Relaxed structures from a DFT study of these cases:
- (cyclopentadienyl)tris(dimethylamido)hafnium adsorbed on a full inhibitor layer of trichloro(propyl)silane (bound by Si(nPr)Cl3 + H* → SiC3H7Cl2* + HCl; 2.5 per nm²) on amorphous HfO2 with 6.7 OH per nm²
- the reaction O-H* + HfCp(NMe2)3 → O-Hf(C5H5)(NMe2)2* + HNMe2 (HfCp(NMe2)3 = (cyclopentadienyl)tris(dimethylamido)hafnium) at a full inhibitor layer of trichloro(propyl)silane (bound by Si(nPr)Cl3 + H* → SiC3H7Cl2* + HCl; 2.5 per nm²) on amorphous HfO2 with 6.7 OH per nm²
- the reaction O-[C3H7Cl2Si]* + HfCp(NMe2)3 → O-Hf(C5H5)(NMe2)2* + [C3H7Cl2Si]NMe2 (HfCp(NMe2)3 = (cyclopentadienyl)tris(dimethylamido)hafnium) at a full inhibitor layer of trichloro(propyl)silane (bound by Si(nPr)Cl3 + H* → SiC3H7Cl2* + HCl; 2.5 per nm²) on amorphous HfO2 with 6.7 OH per nm²
- (cyclopentadienyl)tris(dimethylamido)hafnium adsorbed on a full inhibitor layer of trichloro(propyl)silane (bound by Si(nPr)Cl3 + H* → SiC3H7Cl2* + HCl; 2.5 per nm²), less one molecule per cell, on amorphous HfO2 with 6.7 OH per nm²
- the reaction O-H* + HfCp(NMe2)3 → O-Hf(C5H5)(NMe2)2* + HNMe2 (HfCp(NMe2)3 = (cyclopentadienyl)tris(dimethylamido)hafnium) at a full inhibitor layer of trichloro(propyl)silane (bound by Si(nPr)Cl3 + H* → SiC3H7Cl2* + HCl; 2.5 per nm²), less one molecule per cell, on amorphous HfO2 with 6.7 OH per nm²
- the reaction O-[C3H7Cl2Si]* + HfCp(NMe2)3 → O-Hf(C5H5)(NMe2)2* + [C3H7Cl2Si]NMe2* (HfCp(NMe2)3 = (cyclopentadienyl)tris(dimethylamido)hafnium) at a full inhibitor layer of trichloro(propyl)silane (bound by Si(nPr)Cl3 + H* → SiC3H7Cl2* + HCl; 2.5 per nm²), less one molecule per cell, on amorphous HfO2 with 6.7 OH per nm²

They can include metastable forms and reference structures, such as a clean host or a free molecule. Learned potentials proposed many of the starting structures, and made any amorphous part.

A slab (C18Cl6H48Hf29N2O63Si3), relaxed in r2SCAN+rVV10 with the first 49 atoms held:
169
Lattice="11.0452 0 0 -0.3012 10.8186 0 0 0 35" pbc="T T F"
H 3.936 6.808 6
O 4.147 7.473 6.655
H 0.503 1.544 7.021
H 2.618 3.776 7.005
O 1.034 0.885 7.479
O 1.971 3.436 7.627
H 6.892 8.544 7.691
O 1.544 9.102 7.869
O 9.528 8.735 8.066
Hf 3.057 7.979 8.209
H 4.377 10.627 8.22
O 2.018 6.307 8.3
O 4.565 9.685 8.311
O 6.901 8.257 8.61
Hf -0.088 9.996 8.559
O 10.165 4.413 8.75
Hf 2.333 1.742 8.914
O 4.261 1.958 8.916
Hf 1.026 4.792 8.981
H 6.879 6.044 8.958
O 9.872 0.572 9.287
O 6.962 5.309 9.578
O 7.571 2.533 9.751
Hf 8.725 8.243 9.782
O 1.72 0.124 9.932
Hf 5.617 9.168 10.042
O 1.548 3.061 10.13
Hf 8.717 4.309 10.109
O 3.958 7.954 10.117
Hf 5.618 2.347 10.356
O 9.403 6.454 10.389
O 10.53 9.066 10.431
O 5.564 0.263 10.567
Hf 8.797 1.012 10.78
O 7.66 9.826 10.836
O 0.983 5.385 10.872
O 5.046 4.194 10.951
O 6.887 7.56 10.973
O 9.74 2.813 11.216
Hf 6.206 5.764 11.69
O 1.466 8.172 11.661
Hf 0.733 10.249 11.7
Hf -0.152 6.857 11.828
Hf 0.517 3.438 11.92
O 7.726 4.499 11.956
O 4.279 2.079 12.061
O 6.846 1.814 12.203
Hf 3.387 7.977 12.179
O 5.192 9.052 12.168
O 9.959 0.19 12.263
O 0.986 1.48 12.346
O 4.17 6.107 12.341
Hf 5.181 0.312 12.62
O 10.288 5.018 12.581
O 2.811 10.159 12.553
Hf 3.999 4.019 12.707
O 9.387 8.112 12.737
Hf 7.362 8.676 12.767
O 2.109 3.802 13.25
O 6.76 6.833 13.458
O 6.653 10.457 13.531
Hf 7.423 3.12 13.673
O 5.654 4.118 13.706
O 0.438 9.908 13.707
O 0.393 6.862 13.862
Hf 10.791 1.089 14.01
O 3.012 8.081 14.209
O 8.82 1.722 14.283
O -0.054 3.145 14.274
O 4.326 0.34 14.506
Hf 10.16 5.119 14.561
Hf 10.128 8.566 14.694
Hf 2.219 10.042 14.681
O 8.217 4.655 14.798
O 7.949 8.77 14.833
O 1.611 1.213 15.117
H 5.688 4.766 15.14
Hf 7.907 0.105 15.18
O 6.524 1.853 15.245
O 3.205 5.067 15.189
Hf 1.896 3.392 15.306
Hf 1.926 6.77 15.345
O 9.631 10.51 15.349
O 9.401 6.823 15.44
Hf 7.302 6.72 15.458
O 0.738 5.099 15.748
O 0.952 8.561 15.805
O 5.83 5.23 16.019
Hf 4.911 1.151 16.149
O 3.885 2.834 16.051
O 5.826 8.018 16.102
H 5.145 7.607 16.647
H 5.968 9.489 16.559
O 3.11 10.177 16.627
O 6.151 10.508 16.642
H 0.238 0.319 17.124
O 3.018 6.617 17.123
Hf 4.18 4.772 17.159
Cl 10.196 3.33 17.619
O 2.122 3.91 17.556
Cl 8.005 6.871 17.896
H 3.125 7.186 17.894
H 9.134 9.55 17.884
H 9.008 0.45 18.01
H 0.475 8.827 18.12
Si 2.498 10.121 18.111
C 0.084 0.064 18.173
C 9.377 10.489 18.388
Si 0.853 4.176 18.505
O 5.108 6.129 18.467
C 0.754 9.777 18.584
H 0.304 0.968 18.744
Cl 3.306 1.235 18.653
O 4.84 3.507 18.717
H 6.498 0.548 18.765
Cl 0.42 6.179 18.786
Cl 3.683 8.893 19.28
H 9.148 10.364 19.448
H 8.439 2.214 19.523
H 6.523 8.692 19.612
Si 6.135 6.296 19.659
H 0.746 9.622 19.671
C 6.631 0.956 19.757
Cl 7.596 4.738 19.959
H 0.968 2.364 20.108
H 8.786 8.116 20.07
C 7.664 1.818 20.16
C 0.959 3.455 20.209
H 3.342 5.823 20.171
C 6.667 7.938 20.39
Hf 5.498 3.192 20.487
H 1.934 3.712 20.643
H 9.907 3.624 20.662
H 4.991 0.004 20.907
C 5.848 0.654 20.892
C 8.108 8.044 20.922
H 3.1 1.122 21.045
C 10.859 3.886 21.13
N 5.216 5.46 21.064
C 3.818 5.939 21.143
H 10.854 4.976 21.22
H 5.961 8.191 21.194
H 3.785 7 21.414
H 8.413 7.133 21.448
H 8 10.17 21.35
C 7.525 2.047 21.559
C 8.29 9.241 21.845
N 3.924 2.888 21.894
H 3.245 5.368 21.871
C 6.412 1.313 22.008
C 3.206 1.624 21.999
H 8.172 2.663 22.166
H 6.838 6.294 22.204
H 9.331 9.337 22.166
H 2.196 1.794 22.392
C 5.94 5.701 22.352
H 10.859 2.174 22.471
C 10.921 3.264 22.518
H 3.701 0.926 22.698
H 7.67 9.148 22.741
H 6.253 4.771 22.835
H 6.034 1.281 23.019
H 0.808 3.525 23.023
H 10.099 3.619 23.146
H 5.298 6.239 23.051
C 3.912 3.421 23.246
H 4.29 4.432 23.32
H 2.889 3.434 23.65
H 4.503 2.797 23.944

A slab (C17Cl4H49Hf29N3O63Si2), relaxed in r2SCAN+rVV10 with the first 49 atoms held:
167
Lattice="11.0452 0 0 -0.3012 10.8186 0 0 0 32.5" pbc="T T F"
H 3.936 6.808 6
O 4.147 7.473 6.655
H 0.503 1.544 7.021
H 2.618 3.776 7.005
O 1.034 0.885 7.479
O 1.971 3.436 7.627
H 6.892 8.544 7.691
O 1.544 9.102 7.869
O 9.528 8.735 8.066
Hf 3.057 7.979 8.209
H 4.377 10.627 8.22
O 2.018 6.307 8.3
O 4.565 9.685 8.312
O 6.901 8.257 8.61
Hf -0.088 9.996 8.559
O 10.165 4.413 8.75
Hf 2.333 1.742 8.914
O 4.261 1.958 8.916
Hf 1.026 4.792 8.981
H 6.879 6.044 8.958
O 9.872 0.572 9.287
O 6.962 5.309 9.578
O 7.571 2.533 9.751
Hf 8.725 8.243 9.782
O 1.72 0.124 9.932
Hf 5.617 9.168 10.042
O 1.548 3.061 10.13
Hf 8.717 4.309 10.109
O 3.958 7.954 10.117
Hf 5.618 2.347 10.356
O 9.403 6.454 10.389
O 10.53 9.066 10.431
O 5.564 0.263 10.567
Hf 8.797 1.012 10.78
O 7.66 9.826 10.836
O 0.983 5.385 10.872
O 5.046 4.194 10.951
O 6.887 7.56 10.973
O 9.74 2.813 11.216
Hf 6.206 5.764 11.69
O 1.466 8.172 11.661
Hf 0.733 10.249 11.7
Hf -0.152 6.857 11.828
Hf 0.517 3.438 11.92
O 7.726 4.499 11.956
O 4.279 2.079 12.061
O 6.846 1.814 12.203
Hf 3.387 7.977 12.179
O 5.192 9.052 12.168
O 9.952 0.162 12.268
O 0.975 1.477 12.331
O 4.177 6.117 12.332
Hf 5.158 0.303 12.643
O 10.301 5.039 12.603
O 2.792 10.183 12.556
Hf 7.388 8.704 12.742
Hf 4.029 3.997 12.781
O 9.411 8.098 12.778
O 2.085 3.879 13.15
O 6.771 6.885 13.476
O 6.687 10.459 13.497
Hf 7.49 3.138 13.607
O 5.787 4.272 13.597
O 0.454 9.9 13.722
O 0.383 6.882 13.918
Hf 10.789 1.065 13.984
O -0.066 3.153 14.235
O 3.02 8.11 14.233
O 8.865 1.731 14.263
O 4.419 0.13 14.553
Hf 10.217 5.156 14.59
Hf 10.154 8.594 14.733
Hf 2.24 10.091 14.746
O 8.28 4.701 14.798
O 7.972 8.783 14.822
H 5.785 4.929 14.861
O 1.597 1.216 15.035
O 3.203 5.192 14.989
Hf 7.918 0.14 15.146
O 6.558 1.87 15.059
O 3.917 2.867 15.219
Hf 1.864 3.335 15.152
Hf 7.404 6.73 15.397
Hf 1.935 6.798 15.358
O 9.647 10.524 15.392
O 9.457 6.856 15.619
O 0.756 5.054 15.813
O 5.849 5.375 15.791
O 1.019 8.628 15.862
Hf 4.946 1.348 16.072
O 6.393 7.884 16.727
O 6.211 10.692 16.671
Hf 4.206 4.679 16.76
O 3.027 10.797 16.829
H 6.115 9.727 16.867
H 0.206 1.679 16.966
O 3.021 6.462 17.123
O 2.421 3.558 17.209
H 5.745 7.436 17.282
O 5.146 2.872 17.499
H -0.01 10.128 17.645
H 9.129 0.546 17.848
H 1.77 4.013 17.764
H 3.101 7.039 17.891
C 0.056 1.43 18.019
H 9.108 2.318 18.001
Cl 8.076 5.414 18.142
Si 2.248 10.703 18.241
C 0.709 0.077 18.306
C 9.609 1.404 18.331
H 5.449 2.836 18.415
O 5.065 5.474 18.476
H 0.538 2.215 18.606
H 0.183 5.856 18.729
Cl 2.646 8.842 19.122
H 10.637 8.381 19.264
H 0.15 10.591 19.327
H 9.431 1.296 19.405
Si 6.371 5.391 19.371
H 7.188 8.327 19.389
C 0.54 5.183 19.496
Cl 3.418 1.184 19.589
H 5.454 8.232 19.586
H 2.677 5.797 19.759
H 9.514 7.18 19.904
H 9.785 3.964 19.98
C 1.853 5.158 20.043
C 6.402 8.131 20.124
C 10.827 4.189 20.157
C 10.077 8.081 20.162
Cl 6.484 3.541 20.33
H 9.341 8.873 20.37
C 6.541 6.701 20.658
H 6.379 10.179 20.843
C 1.906 4.139 21.019
C 0.626 3.548 21.099
H 7.502 6.566 21.17
C 6.455 9.165 21.24
H 0.943 9.699 21.239
N -0.113 7.852 21.31
H 5.764 6.501 21.409
H 2.77 3.872 21.61
H 0.346 2.739 21.759
H 7.39 9.087 21.802
Hf 0.354 5.952 21.909
H 2.996 7.178 21.936
H 5.631 9.019 21.944
C 0.326 9.09 21.916
H 10.511 9.711 22.217
H 9.274 3.411 22.386
H 0.922 8.886 22.807
H 7.896 4.384 22.912
N 9.76 5.369 22.977
C 3.002 6.855 22.984
C 8.96 4.173 23.098
H 3.812 6.116 23.106
N 1.714 6.321 23.374
H 8.207 6.68 23.596
H 3.27 7.737 23.585
H 9.847 7.312 23.808
C 9.24 6.405 23.859
H 9.027 3.743 24.109
C 1.698 5.925 24.764
H 9.232 6.068 24.906
H 2.46 5.158 24.976
H 0.724 5.515 25.031
H 1.907 6.777 25.428

A slab (C17Cl4H49Hf29N3O63Si2), relaxed in r2SCAN+rVV10 with the first 49 atoms held:
167
Lattice="11.0452 0 0 -0.3012 10.8186 0 0 0 32.5" pbc="T T F"
H 3.936 6.808 6
O 4.147 7.473 6.655
H 0.503 1.544 7.021
H 2.618 3.776 7.005
O 1.034 0.885 7.479
O 1.971 3.436 7.627
H 6.892 8.544 7.691
O 1.544 9.102 7.869
O 9.528 8.735 8.066
Hf 3.057 7.979 8.209
H 4.377 10.627 8.22
O 2.018 6.307 8.3
O 4.565 9.685 8.312
O 6.901 8.257 8.61
Hf -0.088 9.996 8.559
O 10.165 4.413 8.75
Hf 2.333 1.742 8.914
O 4.261 1.958 8.916
Hf 1.026 4.792 8.981
H 6.879 6.044 8.958
O 9.872 0.572 9.287
O 6.962 5.309 9.578
O 7.571 2.533 9.751
Hf 8.725 8.243 9.782
O 1.72 0.124 9.932
Hf 5.617 9.168 10.042
O 1.548 3.061 10.13
Hf 8.717 4.309 10.109
O 3.958 7.954 10.117
Hf 5.618 2.347 10.356
O 9.403 6.454 10.389
O 10.53 9.066 10.431
O 5.564 0.263 10.567
Hf 8.797 1.012 10.78
O 7.66 9.826 10.836
O 0.983 5.385 10.872
O 5.046 4.194 10.951
O 6.887 7.56 10.973
O 9.74 2.813 11.216
Hf 6.206 5.764 11.69
O 1.466 8.172 11.661
Hf 0.733 10.249 11.7
Hf -0.152 6.857 11.828
Hf 0.517 3.438 11.92
O 7.726 4.499 11.956
O 4.279 2.079 12.061
O 6.846 1.814 12.203
Hf 3.387 7.977 12.179
O 5.192 9.052 12.168
O 9.953 0.162 12.266
O 0.977 1.476 12.332
O 4.178 6.117 12.331
Hf 5.155 0.301 12.645
O 10.302 5.04 12.605
O 2.791 10.185 12.555
Hf 7.387 8.702 12.744
Hf 4.031 3.998 12.781
O 9.411 8.097 12.781
O 2.087 3.878 13.143
O 6.769 6.885 13.477
O 6.686 10.458 13.499
Hf 7.491 3.136 13.608
O 5.789 4.271 13.598
O 0.453 9.899 13.721
O 0.385 6.883 13.921
Hf 10.787 1.064 13.983
O -0.066 3.152 14.23
O 3.019 8.112 14.231
O 8.865 1.73 14.265
O 4.416 0.119 14.558
Hf 10.221 5.157 14.591
Hf 10.153 8.591 14.736
O 8.284 4.699 14.797
O 7.97 8.779 14.824
Hf 2.232 10.092 14.751
H 5.786 4.929 14.857
O 1.59 1.216 15.04
O 3.204 5.191 14.979
Hf 7.918 0.137 15.148
O 6.559 1.868 15.059
Hf 1.87 3.332 15.138
O 3.917 2.862 15.213
Hf 7.41 6.723 15.399
Hf 1.943 6.801 15.359
O 9.647 10.521 15.387
O 9.46 6.851 15.625
O 0.764 5.05 15.81
O 5.851 5.375 15.788
O 1.025 8.635 15.862
Hf 4.944 1.343 16.071
O 6.205 10.685 16.668
O 3.312 0.022 16.847
Hf 4.214 4.676 16.755
O 6.443 7.857 16.77
H 6.117 9.726 16.884
H 0.171 1.753 17.027
O 3.074 6.488 17.098
O 2.402 3.58 17.209
H 5.809 7.407 17.341
O 5.126 2.859 17.5
H 1.709 4.096 17.638
H -0.019 10.162 17.644
H 9.12 0.486 17.721
H 3.134 7.03 17.893
H 8.993 2.242 18.005
C -0.018 1.445 18.06
Cl 7.99 5.187 18.177
C 0.68 0.109 18.32
C 9.524 1.33 18.29
H 10.626 5.584 18.334
H 0.815 6.847 18.32
Si 2.223 10.767 18.257
H 5.404 2.816 18.424
O 5.021 5.432 18.499
H 0.399 2.227 18.704
C 0.382 6.04 18.931
H 1.163 5.283 19.081
Cl 2.644 8.931 19.16
H 9.297 1.128 19.34
H 0.13 10.593 19.335
Si 6.308 5.292 19.423
H 9.228 7.407 19.368
H 7.048 8.256 19.385
Cl 3.353 1.284 19.599
H 10.592 8.509 19.566
H 5.334 8.106 19.71
C 10.071 7.657 20.028
H 3.197 6.289 20.131
N -0.087 6.529 20.206
C 6.323 8.033 20.174
H 9.556 3.165 20.443
Cl 6.308 3.45 20.4
C 6.536 6.608 20.694
H 6.266 10.08 20.902
H 9.665 7.984 20.987
H 0.468 1.851 21.142
H 7.533 6.502 21.138
H 3.141 3.833 21.17
C 3.022 6.051 21.168
H 9.2 4.678 21.277
C 6.429 9.071 21.285
C 9.643 3.686 21.407
H 5.813 6.389 21.491
C 3.003 4.753 21.719
H 7.416 9.04 21.753
N -0.019 3.78 21.851
Hf 0.631 5.711 21.941
C 0.524 2.459 22.059
H 9.024 3.14 22.135
H 2.731 8.051 22.103
H 5.685 8.88 22.063
C 2.78 6.978 22.214
H 1.568 2.5 22.364
H -0.036 1.915 22.835
H 0.353 8.451 23.005
C 2.747 4.873 23.109
N 10.449 6.594 23.304
C 2.623 6.247 23.416
H 9.708 8.565 23.496
C 10.635 7.99 23.64
H 2.657 4.058 23.812
H 9.306 4.932 23.881
H 8.453 6.484 23.992
C 9.426 5.987 24.129
H 2.416 6.664 24.389
H -0.103 8.127 24.689
H 9.674 6.057 25.199

A slab (C17Cl4H49Hf29N3O63Si2), relaxed in r2SCAN+rVV10 with the first 49 atoms held:
167
Lattice="11.0452 0 0 -0.3012 10.8186 0 0 0 32.5" pbc="T T F"
H 3.936 6.808 6
O 4.147 7.473 6.655
H 0.503 1.544 7.021
H 2.618 3.776 7.005
O 1.034 0.885 7.479
O 1.971 3.436 7.627
H 6.892 8.544 7.691
O 1.544 9.102 7.869
O 9.528 8.735 8.066
Hf 3.057 7.979 8.209
H 4.377 10.627 8.22
O 2.018 6.307 8.3
O 4.565 9.685 8.312
O 6.901 8.257 8.61
Hf -0.088 9.996 8.559
O 10.165 4.413 8.75
Hf 2.333 1.742 8.914
O 4.261 1.958 8.916
Hf 1.026 4.792 8.981
H 6.879 6.044 8.958
O 9.872 0.572 9.287
O 6.962 5.309 9.578
O 7.571 2.533 9.751
Hf 8.725 8.243 9.782
O 1.72 0.124 9.932
Hf 5.617 9.168 10.042
O 1.548 3.061 10.13
Hf 8.717 4.309 10.109
O 3.958 7.954 10.117
Hf 5.618 2.347 10.356
O 9.403 6.454 10.389
O 10.53 9.066 10.431
O 5.564 0.263 10.567
Hf 8.797 1.012 10.78
O 7.66 9.826 10.836
O 0.983 5.385 10.872
O 5.046 4.194 10.951
O 6.887 7.56 10.973
O 9.74 2.813 11.216
Hf 6.206 5.764 11.69
O 1.466 8.172 11.661
Hf 0.733 10.249 11.7
Hf -0.152 6.857 11.828
Hf 0.517 3.438 11.92
O 7.726 4.499 11.956
O 4.279 2.079 12.061
O 6.846 1.814 12.203
Hf 3.387 7.977 12.179
O 5.192 9.052 12.168
O 9.955 0.161 12.266
O 0.979 1.477 12.337
O 4.179 6.116 12.332
Hf 5.156 0.304 12.643
O 10.302 5.038 12.602
O 2.794 10.179 12.557
Hf 7.389 8.701 12.742
Hf 4.025 4.002 12.773
O 9.411 8.098 12.776
O 2.086 3.866 13.152
O 6.77 6.879 13.475
O 6.686 10.457 13.492
Hf 7.487 3.136 13.611
O 5.778 4.256 13.603
O 0.456 9.903 13.723
O 0.385 6.881 13.917
Hf 10.792 1.067 13.989
O -0.069 3.152 14.237
O 3.023 8.108 14.234
O 8.864 1.728 14.258
O 4.413 0.152 14.548
Hf 10.216 5.157 14.588
Hf 10.156 8.592 14.735
Hf 2.246 10.083 14.744
O 8.278 4.698 14.797
O 7.973 8.782 14.819
H 5.78 4.915 14.873
O 3.205 5.181 14.986
Hf 7.919 0.134 15.138
O 1.586 1.213 15.062
O 6.562 1.867 15.072
Hf 1.863 3.331 15.16
O 3.911 2.857 15.272
Hf 7.395 6.726 15.398
Hf 1.938 6.792 15.363
O 9.646 10.524 15.396
O 9.452 6.856 15.611
O 0.755 5.055 15.808
O 5.849 5.36 15.801
O 1.017 8.625 15.86
Hf 4.958 1.332 16.092
O 6.341 7.899 16.678
O 6.226 10.678 16.67
Hf 4.2 4.656 16.768
H 6.125 9.707 16.849
O 3.075 10.726 16.826
O 3.038 6.453 17.112
H 0.432 0.017 17.175
O 2.386 3.564 17.223
H 5.667 7.454 17.204
O 5.136 2.854 17.531
H 1.728 4.046 17.745
H 3.056 6.945 17.939
C 0.807 0.367 18.142
H 0.81 1.464 18.089
H 8.777 10.679 18.121
Cl 8.09 5.574 18.164
Si 2.275 10.668 18.229
H 5.468 2.846 18.437
O 5.065 5.468 18.466
H 9.412 1.407 18.909
C 9.481 0.321 19.028
H 0.001 6.246 19.077
Cl 2.374 8.775 19.1
H 10.118 3.751 19.28
H 7.121 8.455 19.319
H 10.652 9.602 19.287
C 10.62 10.694 19.252
Si 6.366 5.487 19.366
C 0.537 5.41 19.503
H 5.38 8.326 19.454
Cl 3.634 0.963 19.62
C 0.047 4.084 19.606
H 8.836 0.033 19.861
C 6.31 8.26 20.029
C 1.838 5.436 20.06
H 0.226 0.217 20.233
C 1.051 3.295 20.223
H 2.478 6.3 20.166
Cl 6.572 3.673 20.375
H 0.983 2.244 20.456
C 2.158 4.128 20.497
C 6.459 6.847 20.607
H 0.105 7.855 20.701
H 6.174 10.324 20.691
H 3.086 3.824 20.958
H 9.424 8.146 20.992
H 9.566 2.406 21.109
H 7.41 6.745 21.143
C 6.298 9.327 21.117
H 5.669 6.656 21.346
C 10.384 7.894 21.475
H 7.23 9.313 21.691
H 5.474 9.159 21.816
Hf 0.326 4.912 22.021
H 10.635 8.736 22.141
C 9.545 2.309 22.194
N 10.317 6.651 22.206
H 9.961 1.321 22.459
H 8.488 2.304 22.5
N 10.276 3.38 22.838
H 8.406 7.069 23.038
C 9.421 6.772 23.343
H 2.256 3.204 23.436
N 1.683 5.228 23.504
H 3.611 4.339 23.604
H 3.089 6.78 23.841
H 1.383 7.274 23.821
C 2.565 4.148 23.897
H 9.335 5.824 23.879
C 2.066 6.478 24.122
H 9.78 7.533 24.054
C 10.184 3.231 24.282
H 10.556 2.245 24.603
H 9.143 3.311 24.631
H 10.774 3.996 24.79
H 2.553 3.998 24.987
H 2.046 6.404 25.221

A slab (C6Cl4H26Hf28O63Si2), relaxed in r2SCAN+rVV10 with the first 49 atoms held:
129
Lattice="11.0452 0 0 -0.3012 10.8186 0 0 0 30" pbc="T T F"
H 3.936 6.808 6
O 4.147 7.473 6.655
H 0.503 1.544 7.021
H 2.618 3.776 7.005
O 1.034 0.885 7.479
O 1.971 3.436 7.627
H 6.892 8.544 7.691
O 1.544 9.102 7.87
O 9.528 8.735 8.066
Hf 3.057 7.979 8.209
H 4.377 10.627 8.22
O 2.018 6.307 8.3
O 4.565 9.685 8.312
O 6.901 8.257 8.61
Hf -0.088 9.996 8.559
O 10.165 4.413 8.75
Hf 2.333 1.742 8.914
O 4.261 1.958 8.916
Hf 1.026 4.792 8.981
H 6.879 6.044 8.958
O 9.872 0.572 9.287
O 6.962 5.309 9.578
O 7.571 2.533 9.751
Hf 8.725 8.243 9.782
O 1.72 0.124 9.932
Hf 5.617 9.168 10.042
O 1.548 3.061 10.13
Hf 8.717 4.309 10.109
O 3.958 7.954 10.117
Hf 5.618 2.347 10.356
O 9.403 6.454 10.389
O 10.53 9.066 10.431
O 5.564 0.263 10.567
Hf 8.797 1.012 10.78
O 7.66 9.826 10.836
O 0.983 5.385 10.872
O 5.046 4.194 10.951
O 6.887 7.56 10.973
O 9.74 2.813 11.216
Hf 6.206 5.764 11.69
O 1.466 8.172 11.661
Hf 0.733 10.249 11.7
Hf -0.152 6.857 11.828
Hf 0.517 3.438 11.92
O 7.726 4.499 11.956
O 4.279 2.079 12.061
O 6.846 1.814 12.203
Hf 3.387 7.977 12.179
O 5.192 9.052 12.168
O 9.958 0.162 12.264
O 0.982 1.476 12.336
O 4.175 6.117 12.328
Hf 5.153 0.302 12.644
O 10.3 5.038 12.598
O 2.795 10.179 12.56
Hf 7.385 8.7 12.745
Hf 4.025 4 12.77
O 9.413 8.101 12.778
O 2.086 3.872 13.153
O 6.769 6.885 13.477
O 6.678 10.456 13.501
Hf 7.486 3.137 13.608
O 5.779 4.265 13.591
O 0.46 9.904 13.725
O 0.389 6.877 13.915
Hf 10.788 1.066 13.985
O -0.069 3.151 14.228
O 3.023 8.112 14.241
O 8.861 1.728 14.257
O 4.405 0.165 14.551
Hf 10.214 5.155 14.583
Hf 10.154 8.598 14.731
O 8.278 4.701 14.789
H 5.764 4.951 14.843
O 7.971 8.781 14.823
Hf 2.241 10.089 14.755
O 3.199 5.199 14.985
Hf 7.917 0.136 15.144
O 1.584 1.215 15.071
O 6.56 1.874 15.071
Hf 1.862 3.326 15.153
O 3.91 2.872 15.251
Hf 7.41 6.726 15.406
Hf 1.93 6.794 15.36
O 9.642 10.526 15.382
O 9.464 6.856 15.608
O 0.749 5.045 15.81
O 5.827 5.397 15.769
O 1.017 8.627 15.856
Hf 4.951 1.353 16.086
O 6.224 10.706 16.683
Hf 4.198 4.688 16.756
O 6.447 7.871 16.775
O 3.095 10.735 16.848
H 6.133 9.751 16.913
O 2.384 3.586 17.225
O 2.945 6.424 17.163
H 0.333 0.545 17.274
H 5.759 7.445 17.3
O 5.131 2.889 17.519
H 1.712 4.137 17.644
H 3.133 6.986 17.925
Cl 8.101 5.252 18.02
H 9.22 9.891 18.123
H 0.637 9.106 18.16
C 0.234 0.33 18.341
H 9.152 0.787 18.366
H 5.437 2.867 18.434
O 5.095 5.531 18.415
Si 2.665 10.395 18.368
C 0.894 10.014 18.715
C 9.529 10.797 18.654
H 0.515 1.243 18.876
Cl 3.835 8.799 19.046
Si 6.432 5.498 19.27
Cl 3.548 1.12 19.608
H 6.666 7.854 19.642
H 9.388 10.617 19.722
H 0.823 9.781 19.784
C 6.737 6.989 20.313
H 8.891 6.978 20.346
Cl 6.455 3.788 20.451
H 5.896 7.073 21.012
C 8.069 7.021 21.067
H 8.108 9.173 21.313
H 8.163 6.13 21.695
C 8.206 8.273 21.924
H 9.175 8.31 22.425
H 7.429 8.31 22.69
